Relaxed crystal structures

YbFe6Ge6 (P6/mmm), relaxed in r2SCAN:
{"group": "P6/mmm", "cell": {"a": 5.109, "c": 8.147}, "sites": [["Yb", "1a", 0, 0, 0], ["Fe", "6i", 0.5, 0, 0.2502], ["Ge", "2c", "1/3", "2/3", 0], ["Ge", "2d", "1/3", "2/3", 0.5], ["Ge", "2e", 0, 0, 0.3455]]}

ErFe2Ge2 (I4/mmm), relaxed in r2SCAN:
{"group": "I4/mmm", "cell": {"a": 3.887, "c": 10.851}, "sites": [["Er", "2a", 0, 0, 0], ["Fe", "4d", 0, 0.5, 0.25], ["Ge", "4e", 0, 0, 0.3867]]}
